Relaxed surfaces of BeGaAlO4 (Imma)

Miller indices refer to the conventional cell with roughly a = 5.5 Å, b = 5.5 Å, c = 7.8 Å. A slab's termination, or an adsorbate's site, needn't be the most stable one. Unless it was free, the lattice is the bulk crystal's, which may come from another functional.

A (110) slab (12 Al, 12 Be, 12 Ga and 48 O atoms), relaxed in r2SCAN:
84
Lattice="7.8255 0 0 0 7.8291 0 0 0 25.678" pbc="T T F"
O 5.941 3.944 7.839
O 2.055 0.092 7.881
O 3.966 1.951 7.89
O 2.106 3.811 7.949
O 7.814 5.839 7.932
O 5.747 7.571 7.889
Ga 3.902 0.007 7.956
O 0.309 2.146 8.012
Ga 0.059 3.986 7.965
Al 2.122 1.91 8.112
O 4.064 5.812 8.053
Al 5.984 5.768 8.107
Be 3.491 4.407 8.218
Be 5.271 2.644 8.535
Be 1.019 6.906 8.772
Ga 5.952 0.006 9.803
O 0.061 0.081 9.839
O 6.018 1.948 9.839
O 3.842 4.104 9.839
Al 0.084 1.968 9.853
O 3.966 7.82 9.942
O 2.003 1.979 9.966
O 0.019 3.894 9.954
Ga 1.897 3.958 10.024
O 2.041 5.918 9.978
O 5.873 5.856 9.961
Al 3.954 5.991 10.014
Be 3.003 0.998 10.912
Be 6.886 4.898 10.926
Ga 0.055 0.016 11.828
O 5.937 0.085 11.819
O 0.001 1.981 11.792
Al 5.936 1.981 11.818
Ga 3.977 3.95 11.842
O 4.036 2.004 11.873
O 5.911 3.875 11.851
O 2.007 4.015 11.926
O 0.096 5.894 11.936
Al 1.992 5.92 11.891
O 3.915 5.909 11.866
O 2.005 7.804 11.88
Be 4.973 6.904 12.823
Be 1.014 2.99 12.855
O 5.89 1.979 13.742
Ga 2.01 0.035 13.836
O 3.979 0.1 13.752
O 2.072 1.995 13.812
Al 3.995 2.005 13.787
O 3.981 3.889 13.798
O 1.951 5.918 13.805
O 0.075 7.789 13.827
Ga 5.932 3.931 13.85
O 0.049 4 13.859
Al 0.051 5.895 13.86
O 5.986 5.896 13.886
Be 6.926 0.983 14.752
Be 2.983 4.913 14.766
Ga 4.09 0.043 15.654
O 0.114 1.942 15.717
O 3.945 2.003 15.7
Al 2.033 2.077 15.664
O 2.021 3.906 15.736
O 3.984 5.893 15.712
O 5.967 7.808 15.724
O 2.145 0.19 15.839
O 5.925 3.996 15.839
Al 5.902 5.883 15.825
O 7.794 5.862 15.839
Ga 0.035 3.921 15.875
Be 4.967 2.992 16.906
Be 0.716 6.559 17.143
Be 2.496 0.493 17.46
Al 0.003 1.853 17.571
O 1.923 1.898 17.625
Al 3.865 5.824 17.566
Ga 5.928 0.072 17.713
O 5.998 1.925 17.746
Ga 2.085 3.921 17.722
O 5.677 6.061 17.666
O 3.88 7.725 17.729
O 0.046 0.03 17.839
O 0.239 3.656 17.789
O 3.931 4.007 17.797
O 2.021 5.865 17.788

A (110) slab (6 Al, 6 Be, 6 Ga and 24 O atoms), relaxed in r2SCAN with the first 14 atoms held:
42
Lattice="5.5347 0 0 -0.0025 5.5347 0 0 0 24.7469" pbc="T T F"
O 5.525 0.066 10.929
Al 4.178 1.411 10.93
O 2.831 2.757 10.931
O 5.53 2.759 10.883
Ga 4.177 4.179 10.93
O 2.826 0.064 10.977
Be 1.43 2.784 11.908
O 4.151 1.389 12.839
Ga 0.037 0.037 12.886
Al 2.804 0.037 12.886
O 1.458 1.384 12.885
O 1.455 4.219 12.933
O 4.148 4.225 12.887
Be 4.176 2.824 13.864
O 0.068 5.472 6.925
Ga 1.372 1.296 7.018
O 2.561 2.806 6.952
O 2.704 5.475 6.985
O 0.186 2.803 7.105
Al 1.375 4.223 7.117
Be 4.169 5.43 7.72
Ga 2.829 2.753 8.843
Al 0.038 2.759 8.936
O 1.383 1.415 9.026
O 1.38 4.144 9.015
O 4.218 4.111 8.966
O 4.221 1.463 9.061
Be 1.413 0.022 9.855
Ga 1.465 1.497 14.759
O 0.05 2.853 14.838
Al 1.451 4.139 14.772
O 2.737 0.004 14.887
O 2.768 2.858 14.916
O 0.169 0.013 15.11
Be 3.982 0.029 16.013
Be 0.784 0.043 16.681
Al 5.385 2.809 16.658
O 1.266 4.086 16.813
O 1.238 1.536 16.902
O 4.164 1.456 16.853
O 4.181 4.162 16.904
Ga 2.803 2.813 16.96

A (001) slab (12 Al, 12 Be, 12 Ga and 48 O atoms), relaxed in r2SCAN:
84
Lattice="5.515 0 0 0 11.1038 0 0 0 25.7894" pbc="T T F"
O 1.814 1.702 6.66
O 3.703 7.254 6.66
O 4.276 1.012 6.999
O 1.241 6.564 6.999
Ga 0.277 1.936 7.39
Ga 5.241 7.488 7.39
Be 2.992 1.783 7.558
Be 2.526 7.335 7.558
O 0.096 3.728 7.925
O 5.421 9.28 7.925
Al 1.16 5.171 8.117
Al 4.358 10.723 8.117
O 3.233 2.739 8.791
O 2.284 8.291 8.791
Al 4.199 4.292 8.947
O 2.714 5.313 8.883
Al 1.318 9.844 8.947
O 2.803 10.864 8.883
O 0.209 0.376 8.994
O 5.308 5.928 8.994
Be 0.069 1.017 10.375
Be 5.448 6.569 10.375
Ga 2.744 2.698 10.676
Ga 2.773 8.25 10.676
O 4.184 4.099 10.79
O 1.333 9.651 10.79
O 1.348 4.005 10.911
Ga 2.645 5.362 10.942
O 4.169 9.557 10.911
Ga 2.873 10.914 10.942
O 1.476 1.28 11.001
O 4.158 1.29 10.992
O 1.359 6.842 10.992
O 4.042 6.832 11.001
Be 0.049 4.014 11.918
Be 5.468 9.565 11.918
Al 1.38 1.352 12.877
Al 4.137 1.374 12.877
O 2.771 2.635 12.854
O 5.504 2.635 12.9
O 0.004 5.545 12.854
O 2.756 5.545 12.899
Al 1.38 6.926 12.877
Al 4.137 6.903 12.877
O 0.013 8.187 12.9
O 2.747 8.187 12.854
O 2.761 11.097 12.899
O 5.514 11.097 12.854
Be 2.711 4.014 13.835
Be 2.807 9.565 13.835
O 1.284 1.28 14.752
O 4.117 1.29 14.761
O 1.411 4.005 14.842
Ga 0.115 5.362 14.811
O 1.4 6.842 14.761
O 4.233 6.832 14.752
O 4.106 9.557 14.842
Ga 5.402 10.914 14.811
O 4.09 4.099 14.963
O 1.427 9.651 14.963
Ga 0.016 2.698 15.077
Ga 5.501 8.25 15.077
Be 2.691 1.017 15.378
Be 2.827 6.569 15.378
O 2.551 0.376 16.759
Al 4.076 4.292 16.806
O 2.967 5.928 16.759
Al 1.442 9.844 16.806
O 0.045 5.313 16.871
O 5.472 10.864 16.871
O 5.042 2.739 16.962
O 0.476 8.291 16.962
Al 1.6 5.171 17.636
Al 3.917 10.723 17.636
O 2.664 3.728 17.828
O 2.854 9.28 17.828
Be 5.283 1.783 18.195
Be 0.234 7.335 18.195
Ga 2.483 1.936 18.363
Ga 3.034 7.488 18.363
O 3.998 1.012 18.755
O 1.519 6.564 18.755
O 0.946 1.702 19.093
O 4.572 7.254 19.093

A (013) slab (10 Al, 10 Be, 10 Ga and 40 O atoms), relaxed in r2SCAN with the first 24 atoms held:
70
Lattice="5.515 0 0 2.7575 9.202 0 0 0 25.7489" pbc="T T F"
Ga 5.515 9.173 11.151
O 4.135 7.895 11.694
O 6.895 7.895 11.694
O 2.757 3.257 11.773
O 5.515 3.254 11.767
Be 2.757 4.998 12.056
Al 1.379 2.06 12.332
Al 4.136 2.06 12.332
Ga 5.515 6.661 12.332
Be 2.757 8.324 12.607
O 2.757 0.866 12.897
O 5.515 0.863 12.891
O 4.135 5.427 12.97
O 6.895 5.427 12.97
Ga 5.515 4.149 13.513
O 1.38 2.87 14.055
O 4.135 2.87 14.055
O 2.757 7.432 14.129
O 5.515 7.434 14.135
Be 5.515 9.175 14.418
Ga 5.515 1.636 14.694
Al 4.136 6.237 14.694
Al 6.894 6.237 14.694
Be 2.757 3.3 14.969
O 4.256 8.74 6.92
O 2.77 3.834 7.143
O 5.539 4.05 7.11
Be 5.584 5.536 7.613
Ga 3.051 7.629 7.572
Al 1.312 2.886 7.723
Al 4.214 2.905 7.74
O 7.005 6.381 7.999
Be 2.339 0.076 8.093
O 2.724 1.627 8.143
O 5.496 1.711 8.176
O 4.202 6.209 8.161
Ga 2.772 4.978 8.687
O 2.757 8.283 9.338
O 4.142 3.731 9.4
O 1.372 3.758 9.379
O 5.48 8.275 9.382
Be 5.484 0.917 9.654
Al 6.913 7.124 9.941
Ga 2.752 2.514 10.008
Al 4.132 7.066 10.011
Be 5.519 4.127 10.329
O 2.75 5.91 10.427
O 5.54 5.907 10.455
O 1.375 1.256 10.566
O 4.124 1.253 10.573
O 1.364 0.381 15.22
O 4.128 0.383 15.205
O 2.756 5.029 15.224
O 5.505 5.097 15.164
Ga 2.815 8.359 15.913
O 2.743 2.397 16.443
O 6.931 7.037 16.42
O 4.11 6.989 16.459
O 5.436 2.425 16.617
Al 4.002 1.099 16.901
Be 5.52 7.685 16.946
Be 5.424 4.024 17.093
Ga 2.713 5.671 17.053
Al 1.356 1.161 17.38
O 5.48 9.12 17.422
O 5.415 0.126 17.514
O 6.8 4.632 17.709
O 4.003 4.505 17.829
Ga 2.569 3.361 18.176
O 1.826 1.961 18.901

A (211) slab (10 Al, 10 Be, 10 Ga and 40 O atoms), relaxed in r2SCAN with the first 24 atoms held:
70
Lattice="5.5347 0 0 -2.7527 9.1946 0 0 0 25.7182" pbc="T T F"
Be -1.359 6.302 10.763
Ga 0.037 3.363 11.064
Al 2.804 3.363 11.064
Al 1.428 7.961 11.064
Be 1.433 0.425 11.365
O 4.151 2.145 11.638
O 2.775 6.743 11.636
O 1.457 2.16 11.682
O 0.076 6.761 11.68
Ga 1.429 5.456 12.242
O 0.083 4.17 12.848
O 2.782 4.152 12.803
O -1.292 8.768 12.846
O 1.401 8.753 12.801
Be 4.178 1.293 13.119
Al 1.43 2.952 13.42
Al 0.054 7.549 13.42
Ga 2.821 7.549 13.42
Be -1.318 4.611 13.72
O 2.778 1.734 13.992
O 0.079 1.752 14.036
O -1.293 6.346 14.038
O 1.4 6.331 13.993
Ga 1.432 0.448 14.597
O -2.199 7.609 6.901
Ga -1.515 6.174 7.618
O 2.759 4.899 8.12
O -0.109 5.03 8.057
O 4.141 0.275 8.204
O 1.34 0.519 8.341
Al 2.814 8.396 8.425
Be 1.418 1.951 8.804
Al 4.141 3.922 8.767
Be 1.368 5.486 8.803
Ga -0.077 8.461 8.788
O -0.04 2.619 9.23
O 1.416 7.143 9.238
O 2.86 2.58 9.335
O -1.387 7.162 9.341
Ga 4.238 1.216 9.841
O 1.446 4.546 10.547
O 4.142 4.586 10.505
O 0.084 9.189 10.587
O 2.779 9.184 10.568
O 1.428 3.729 15.217
O 0.023 8.334 15.199
O 2.858 8.346 15.245
O 4.237 3.745 15.307
Be 1.425 5.498 15.415
Al 0.061 2.557 15.712
Al -1.321 7.112 15.745
Ga 2.844 2.496 15.8
Be 1.423 8.683 16.101
O 0.024 5.917 16.316
O 2.856 5.893 16.341
O 1.369 1.331 16.365
O 4.257 1.337 16.45
Ga -1.293 4.662 17.054
O -1.419 7.98 17.531
O 0.129 3.399 17.585
O 1.456 7.935 17.599
Be 0.95 0.339 17.669
O 3.002 3.22 17.83
Al 2.761 6.72 18.007
Al 4.548 2.05 18.1
Ga 0.135 6.733 18.087
Be 1.55 4.03 18.153
O 1.53 5.509 18.645
O -1.348 5.758 18.652
O 0.112 0.951 18.78

A (001) slab (12 Al, 12 Be, 12 Ga and 48 O atoms), relaxed in r2SCAN:
84
Lattice="5.515 0 0 0 11.1038 0 0 0 25.6901" pbc="T T F"
O 0 5.747 7.025
O 0 8.136 7.028
O 2.757 5.671 7.051
Al 1.416 6.942 7.118
Al 4.099 6.942 7.118
O 2.757 8.212 7.053
Be 2.757 4.586 8.173
Be 2.757 9.294 8.177
O 1.357 1.388 8.825
O 4.158 1.388 8.825
O 1.367 4.143 8.947
O 4.148 4.143 8.947
Ga 0 5.553 8.911
Ga 0 8.327 8.913
Ga 0 0.089 8.962
Ga 0 2.688 8.959
O 1.404 6.94 9.018
O 4.111 6.94 9.018
O 1.367 9.737 8.951
O 4.148 9.737 8.951
Be 2.757 1.393 9.752
Be 2.757 6.936 9.979
O 0 2.839 10.894
O 2.757 2.855 10.874
Al 1.374 4.152 10.894
Al 4.141 4.152 10.894
O 0 5.457 10.891
O 2.757 5.46 10.895
O 0 8.422 10.895
O 2.757 8.419 10.892
Al 1.372 9.728 10.898
Al 4.143 9.728 10.898
O 0 11.042 10.898
O 2.757 11.025 10.872
Be 0 1.393 11.893
Be 0 6.935 11.874
Ga 2.757 0.015 12.826
Ga 2.757 2.776 12.845
O 1.375 4.158 12.8
O 4.14 4.158 12.8
Ga 2.757 8.328 12.845
O 1.38 9.722 12.807
O 4.135 9.722 12.807
O 1.375 1.394 12.89
O 4.14 1.394 12.89
Ga 2.757 5.537 12.865
O 1.38 6.934 12.883
O 4.135 6.934 12.883
Be 0 4.159 13.797
Be 0 9.721 13.816
O 0 0.095 14.8
O 2.757 0.092 14.795
Al 1.374 1.4 14.796
Al 4.141 1.4 14.796
O 0 2.713 14.796
O 2.757 2.697 14.816
O 0 5.614 14.792
O 2.757 5.631 14.818
Al 1.372 6.928 14.792
Al 4.143 6.928 14.792
O 0 8.234 14.796
O 2.757 8.237 14.798
Be 2.757 9.72 15.711
Be 2.757 4.159 15.938
O 1.367 1.409 16.743
O 4.148 1.409 16.743
Ga 0 2.864 16.731
Ga 0 5.463 16.728
O 1.367 6.919 16.739
O 4.148 6.919 16.739
O 1.404 9.716 16.672
O 4.111 9.716 16.672
Ga 0 -0.001 16.78
Ga 0 8.329 16.777
O 1.357 4.163 16.865
O 4.158 4.163 16.865
Be 2.757 0.965 17.517
Be 2.757 7.361 17.513
O 2.757 8.444 18.637
Al 1.416 9.714 18.572
Al 4.099 9.714 18.572
O 2.757 10.985 18.639
O 0 8.519 18.663
O 0 10.909 18.665
